Relaxed surfaces of Ti2ZnN (P63/mmc)

Miller indices refer to the conventional cell with roughly a = 3.0 Å, c = 13.3 Å. A slab's termination, or an adsorbate's site, needn't be the most stable one. Unless it was free, the lattice is the bulk crystal's, which may come from another functional.

A (0001) slab with OH added as an adsorbate (HN8OTi16Zn8), relaxed in r2SCAN with the first 16 atoms held:
34
Lattice="6.0098 0 0 -3.0049 5.2047 0 0 0 25.8016" pbc="T T F"
Zn 1.502 0.867 6.161
Zn 4.507 0.867 6.161
Zn 0 3.47 6.161
Zn 3.005 3.47 6.161
Ti 0 1.735 8.276
Ti 3.005 1.735 8.276
Ti -1.502 4.337 8.276
Ti 1.502 4.337 8.276
N 0 0 9.426
N 3.005 0 9.426
N -1.502 2.602 9.426
N 1.502 2.602 9.426
Ti 1.502 0.867 10.55
Ti 4.507 0.867 10.55
Ti 0 3.47 10.55
Ti 3.005 3.47 10.55
Zn 0.001 1.734 12.764
Zn 3.004 1.734 12.764
Zn -1.502 4.339 12.764
Zn 1.502 4.337 12.755
Ti 1.502 0.867 14.969
Ti 4.507 0.872 14.972
Ti -0.004 3.467 14.972
Ti 3.009 3.467 14.972
N 0.003 0.002 16.1
N 3.001 0.002 16.1
N -1.503 2.603 16.072
N 1.502 2.598 16.1
Ti -0.008 1.739 17.241
Ti 3.011 1.739 17.241
Ti -1.503 4.329 17.242
Ti 1.502 4.337 17.186
O 1.504 0.867 18.47
H 1.504 0.867 19.43

A (0001) slab with OH added as an adsorbate (HN8OTi16Zn8), relaxed in r2SCAN with the first 16 atoms held:
34
Lattice="6.0098 0 0 -3.0049 5.2047 0 0 0 25.8016" pbc="T T F"
Zn 1.502 0.867 6.161
Zn 4.507 0.867 6.161
Zn 0 3.47 6.161
Zn 3.005 3.47 6.161
Ti 0 1.735 8.276
Ti 3.005 1.735 8.276
Ti -1.502 4.337 8.276
Ti 1.502 4.337 8.276
N 0 0 9.426
N 3.005 0 9.426
N -1.502 2.602 9.426
N 1.502 2.602 9.426
Ti 1.502 0.867 10.55
Ti 4.507 0.867 10.55
Ti 0 3.47 10.55
Ti 3.005 3.47 10.55
Zn 3.004 1.735 12.747
Zn -0.001 1.736 12.763
Zn -1.503 4.337 12.763
Zn 1.5 4.337 12.763
Ti 1.51 0.874 14.965
Ti 4.495 0.874 14.965
Ti -0.003 3.47 15.003
Ti 3.003 3.458 14.965
N 6.007 0.001 16.011
N 3.002 0.001 16.093
N 1.5 2.603 16.093
N 4.504 2.603 16.094
Ti 3.002 1.735 17.194
Ti -0.002 1.711 17.252
Ti 1.52 4.35 17.252
Ti -1.526 4.35 17.252
O 3.001 5.203 18.518
H 3.001 5.204 19.48
